Relaxed structures: P42/mnm RuO2(110) on Pnma TiSi(001)

6 cells of RuO2(110) on 5 of TiSi(001), with [1-10] along [100]; the film is strained by +2.9% and −2.8% in the plane and +0.5% along its normal. The learned potential PET-MAD placed the film on the substrate, for up to three pairs of terminations. DFT then relaxed up to 6 Å on each side of the interface, with the rest of the substrate held and the rest of the film rigid, and the same atoms of each slab alone.

The interface (96 O, 48 Ru, 50 Si and 50 Ti atoms), relaxed in r2SCAN+rVV10:
244
Lattice="0 6.4998 0 -18.1347 0 0 0 0 38.4" pbc="T T F"
Si -15.416 0.216 7.181
Si -11.789 0.216 7.181
Si -8.162 0.216 7.181
Si -4.535 0.216 7.181
Si -0.908 0.216 7.181
Ti -17.23 1.908 7.279
Ti -13.604 1.908 7.279
Ti -9.977 1.908 7.279
Ti -6.35 1.908 7.279
Ti -2.723 1.908 7.279
Si -15.417 3.554 8.106
Si -11.79 3.554 8.106
Si -8.163 3.554 8.106
Si -4.536 3.554 8.106
Si -0.909 3.554 8.106
Ti -17.23 5.382 8.341
Ti -13.603 5.382 8.341
Ti -9.976 5.382 8.341
Ti -6.349 5.382 8.341
Ti -2.722 5.382 8.341
Ti -15.416 1.163 9.629
Ti -11.789 1.163 9.629
Ti -8.162 1.163 9.629
Ti -4.535 1.163 9.629
Ti -0.908 1.163 9.629
Si -17.229 2.981 9.663
Si -13.602 2.981 9.663
Si -9.975 2.981 9.663
Si -6.348 2.981 9.663
Si -2.721 2.981 9.663
Si -17.229 6.213 10.74
Si -13.602 6.213 10.74
Si -9.975 6.213 10.74
Si -6.348 6.213 10.74
Si -2.721 6.213 10.74
Ti -15.415 4.403 10.788
Ti -11.788 4.403 10.788
Ti -8.161 4.403 10.788
Ti -4.534 4.403 10.788
Ti -0.907 4.403 10.788
Ti -17.228 2.107 12.076
Ti -13.601 2.107 12.076
Ti -9.974 2.107 12.076
Ti -6.347 2.107 12.076
Ti -2.72 2.107 12.076
Si -15.415 0.286 12.159
Si -11.787 0.286 12.159
Si -8.161 0.286 12.159
Si -4.534 0.286 12.159
Si -0.907 0.286 12.159
Si -15.415 3.536 13.209
Si -11.787 3.536 13.209
Si -8.161 3.536 13.209
Si -4.534 3.536 13.209
Si -0.907 3.536 13.209
Ti -6.343 5.341 13.247
Ti -2.724 5.339 13.245
Ti -17.231 5.342 13.266
Ti -9.975 5.341 13.27
Ti -13.601 5.358 13.308
Ti -0.917 1.148 14.533
Ti -8.152 1.15 14.531
Ti -4.534 1.155 14.528
Ti -15.42 1.129 14.576
Ti -11.79 1.122 14.574
Si -17.235 2.962 14.67
Si -13.6 2.963 14.709
Si -9.971 2.958 14.672
Si -6.341 2.959 14.669
Si -2.729 2.957 14.666
Si -17.273 6.174 15.646
Si -9.932 6.183 15.647
Si -6.336 6.21 15.61
Si -2.735 6.205 15.607
Si -13.61 6.183 15.749
Ti -8.132 4.357 15.833
Ti -4.537 4.391 15.775
Ti -0.945 4.358 15.817
Ti -15.44 4.326 15.921
Ti -11.756 4.339 15.893
Si -15.521 0.276 17.047
Si -4.53 0.319 16.98
Si -0.982 0.349 16.999
Si -8.086 0.386 16.995
Si -11.711 0.231 17.062
Ti -17.298 2.115 17.096
Ti -10.002 2.104 17.121
Ti -6.248 2.158 17.147
Ti -2.799 2.154 17.15
Ti -13.598 2.122 17.211
Si -4.523 3.825 18.325
Ti -9.652 5.524 18.297
Ti -17.498 5.551 18.338
Ti -6.271 5.631 18.304
Ti -2.792 5.634 18.313
Si -7.903 3.716 18.366
Si -1.142 3.734 18.36
Si -15.755 3.67 18.451
Si -11.542 3.759 18.495
Ti -13.684 6.017 18.586
O -4.507 2.232 18.858
O -13.557 1.593 19.048
O -16.412 2.156 19.007
O -10.756 2.232 18.986
O -7.535 2.19 18.995
O -1.479 2.198 18.985
O -12.131 6.243 20.027
O -9.31 6.272 20.046
O -17.868 6.26 20.104
O -6.103 6.342 20.082
O -2.917 6.341 20.096
O -14.818 6.113 20.206
Ru -7.686 4.971 20.382
Ru -4.513 5.006 20.377
Ru -1.342 4.968 20.39
Ru -18.008 1.782 20.534
Ru -9.118 1.774 20.547
Ru -6.037 1.86 20.53
Ru -2.97 1.862 20.531
Ru -16.369 4.835 20.477
Ru -10.769 4.849 20.509
Ru -14.982 1.592 20.596
Ru -12.055 1.597 20.608
Ru -13.296 4.69 20.611
O -14.88 3.492 20.738
O -17.972 3.666 20.713
O -6.074 3.757 20.694
O -2.947 3.754 20.691
O -9.172 3.668 20.781
O -11.975 3.43 21.179
O -7.557 1.663 21.717
O -4.5 1.707 21.726
O -1.431 1.675 21.715
O -10.537 1.526 21.805
O -16.529 1.595 21.766
O -13.522 1.449 21.853
O -7.524 5.185 22.427
O -4.487 5.176 22.427
O -1.451 5.177 22.43
O -13.538 5.149 22.515
O -16.561 5.163 22.468
O -10.532 5.207 22.506
O -18.079 3.133 23.646
O -6.003 3.135 23.642
O -2.97 3.139 23.644
O -18.088 0.558 23.731
O -5.997 0.562 23.712
O -2.972 0.561 23.71
Ru -16.572 1.831 23.708
Ru -13.546 1.816 23.737
Ru -10.523 1.811 23.724
Ru -7.511 1.832 23.692
Ru -4.485 1.84 23.688
Ru -1.459 1.839 23.684
O -15.05 3.119 23.651
O -12.036 3.109 23.714
O -9.025 3.129 23.655
Ru -18.086 5.109 23.681
Ru -15.066 5.111 23.7
Ru -12.028 5.088 23.736
Ru -9.012 5.103 23.69
Ru -5.997 5.104 23.664
Ru -2.972 5.107 23.666
O -15.072 0.549 23.773
O -12.031 0.54 23.797
O -9.002 0.548 23.758
O -16.571 5.095 24.953
O -13.549 5.095 24.953
O -10.526 5.095 24.953
O -7.504 5.095 24.953
O -4.481 5.095 24.953
O -1.459 5.095 24.953
O -16.571 1.844 25.629
O -13.549 1.844 25.629
O -10.526 1.844 25.629
O -7.504 1.844 25.629
O -4.481 1.844 25.629
O -1.459 1.844 25.629
Ru -18.083 1.844 26.874
Ru -15.06 1.844 26.874
Ru -12.038 1.844 26.874
Ru -9.015 1.844 26.874
Ru -5.993 1.844 26.874
Ru -2.97 1.844 26.874
O -18.081 3.819 26.89
O -15.059 3.819 26.89
O -12.037 3.819 26.89
O -9.014 3.819 26.89
O -5.992 3.819 26.89
O -2.969 3.819 26.89
Ru -16.571 5.096 26.911
Ru -13.548 5.096 26.911
Ru -10.526 5.096 26.911
Ru -7.503 5.096 26.911
Ru -4.481 5.096 26.911
Ru -1.459 5.096 26.911
O -18.082 6.37 26.893
O -15.06 6.37 26.893
O -12.037 6.37 26.893
O -9.015 6.37 26.893
O -5.992 6.37 26.893
O -2.97 6.37 26.893
O -16.572 1.845 28.121
O -13.549 1.845 28.121
O -10.527 1.845 28.121
O -7.504 1.845 28.121
O -4.482 1.845 28.121
O -1.459 1.845 28.121
O -16.572 5.093 28.858
O -13.549 5.093 28.858
O -10.527 5.093 28.858
O -7.504 5.093 28.858
O -4.482 5.093 28.858
O -1.459 5.093 28.858
Ru -16.573 1.846 29.983
Ru -13.551 1.846 29.983
Ru -10.529 1.846 29.983
Ru -7.506 1.846 29.983
Ru -4.484 1.846 29.983
Ru -1.461 1.846 29.983
O -18.086 0.592 30.146
O -15.063 0.592 30.146
O -12.041 0.592 30.146
O -9.018 0.592 30.146
O -5.996 0.592 30.146
O -2.974 0.592 30.146
O -18.084 3.1 30.149
O -15.062 3.1 30.149
O -12.039 3.1 30.149
O -9.017 3.1 30.149
O -5.994 3.1 30.149
O -2.972 3.1 30.149
Ru -18.087 5.095 30.169
Ru -15.065 5.095 30.169
Ru -12.043 5.095 30.169
Ru -9.02 5.095 30.169
Ru -5.998 5.095 30.169
Ru -2.975 5.095 30.169
O -16.579 5.098 31.285
O -13.556 5.098 31.285
O -10.534 5.098 31.285
O -7.511 5.098 31.285
O -4.489 5.098 31.285
O -1.467 5.098 31.285

The strained slab of P42/mnm RuO2(110) alone (96 O and 48 Ru atoms), relaxed in r2SCAN+rVV10:
144
Lattice="0 6.4998 0 -18.1347 0 0 0 0 25.6" pbc="T T F"
O -10.538 1.861 6.705
O -16.556 1.861 6.928
O -4.519 1.861 6.927
O -13.499 1.86 6.975
O -7.575 1.86 6.975
O -1.47 1.86 6.982
Ru -18.067 1.861 8.033
Ru -11.936 1.861 8.017
Ru -9.139 1.861 8.017
Ru -3.009 1.861 8.033
Ru -15.03 1.861 8.058
Ru -6.044 1.861 8.058
O -12.023 3.848 8.104
O -9.051 3.847 8.103
O -18.083 3.862 8.089
O -15.051 3.857 8.11
O -6.024 3.858 8.111
O -2.992 3.861 8.088
O -18.082 6.359 8.09
O -15.051 6.365 8.111
O -12.023 6.373 8.105
O -9.051 6.375 8.104
O -6.024 6.363 8.111
O -2.993 6.361 8.089
Ru -16.57 5.111 8.259
Ru -13.541 5.111 8.254
Ru -10.536 5.111 8.286
Ru -7.536 5.111 8.254
Ru -4.503 5.111 8.259
Ru -1.471 5.111 8.255
O -16.588 1.861 9.379
O -13.546 1.86 9.365
O -10.537 1.861 9.421
O -7.529 1.86 9.365
O -4.487 1.861 9.379
O -1.47 1.86 9.379
O -16.58 5.11 10.107
O -13.554 5.11 10.107
O -10.537 5.11 10.122
O -7.521 5.11 10.106
O -4.494 5.11 10.107
O -1.47 5.11 10.103
O -18.092 0.581 11.322
O -15.063 0.58 11.315
O -12.05 0.573 11.336
O -9.025 0.573 11.337
O -6.012 0.58 11.315
O -2.982 0.581 11.322
Ru -16.578 1.86 11.302
Ru -13.55 1.86 11.292
Ru -10.537 1.86 11.333
Ru -7.525 1.86 11.292
Ru -4.497 1.86 11.302
Ru -1.47 1.86 11.292
O -18.092 3.139 11.322
O -15.063 3.14 11.316
O -12.05 3.147 11.337
O -9.025 3.147 11.337
O -6.012 3.14 11.316
O -2.982 3.139 11.322
Ru -18.093 5.11 11.354
Ru -15.069 5.11 11.352
Ru -12.05 5.11 11.361
Ru -9.024 5.11 11.361
Ru -6.006 5.11 11.351
Ru -2.982 5.11 11.354
O -16.582 5.11 12.588
O -13.56 5.11 12.588
O -10.537 5.11 12.588
O -7.515 5.11 12.588
O -4.492 5.11 12.588
O -1.47 5.11 12.588
O -16.582 1.859 13.264
O -13.56 1.859 13.264
O -10.537 1.859 13.264
O -7.515 1.859 13.264
O -4.492 1.859 13.264
O -1.47 1.859 13.264
Ru -18.094 1.859 14.509
Ru -15.071 1.859 14.509
Ru -12.049 1.859 14.509
Ru -9.026 1.859 14.509
Ru -6.004 1.859 14.509
Ru -2.981 1.859 14.509
O -18.093 3.834 14.526
O -15.07 3.834 14.526
O -12.048 3.834 14.526
O -9.025 3.834 14.526
O -6.003 3.834 14.526
O -2.98 3.834 14.526
Ru -16.582 5.111 14.547
Ru -13.559 5.111 14.547
Ru -10.537 5.111 14.547
Ru -7.515 5.111 14.547
Ru -4.492 5.111 14.547
Ru -1.47 5.111 14.547
O -18.093 6.385 14.528
O -15.071 6.385 14.528
O -12.048 6.385 14.528
O -9.026 6.385 14.528
O -6.003 6.385 14.528
O -2.981 6.385 14.528
O -16.583 1.86 15.756
O -13.56 1.86 15.756
O -10.538 1.86 15.756
O -7.515 1.86 15.756
O -4.493 1.86 15.756
O -1.47 1.86 15.756
O -16.583 5.108 16.493
O -13.56 5.108 16.493
O -10.538 5.108 16.493
O -7.515 5.108 16.493
O -4.493 5.108 16.493
O -1.47 5.108 16.493
Ru -16.585 1.861 17.618
Ru -13.562 1.861 17.618
Ru -10.54 1.861 17.618
Ru -7.517 1.861 17.618
Ru -4.495 1.861 17.618
Ru -1.472 1.861 17.618
O -18.097 0.607 17.781
O -15.074 0.607 17.781
O -12.052 0.607 17.781
O -9.03 0.607 17.781
O -6.007 0.607 17.781
O -2.985 0.607 17.781
O -18.095 3.115 17.784
O -15.073 3.115 17.784
O -12.05 3.115 17.784
O -9.028 3.115 17.784
O -6.005 3.115 17.784
O -2.983 3.115 17.784
Ru -18.099 5.11 17.804
Ru -15.076 5.11 17.804
Ru -12.054 5.11 17.804
Ru -9.031 5.11 17.804
Ru -6.009 5.11 17.804
Ru -2.986 5.11 17.804
O -16.59 5.113 18.921
O -13.567 5.113 18.921
O -10.545 5.113 18.921
O -7.522 5.113 18.921
O -4.5 5.113 18.921
O -1.478 5.113 18.921
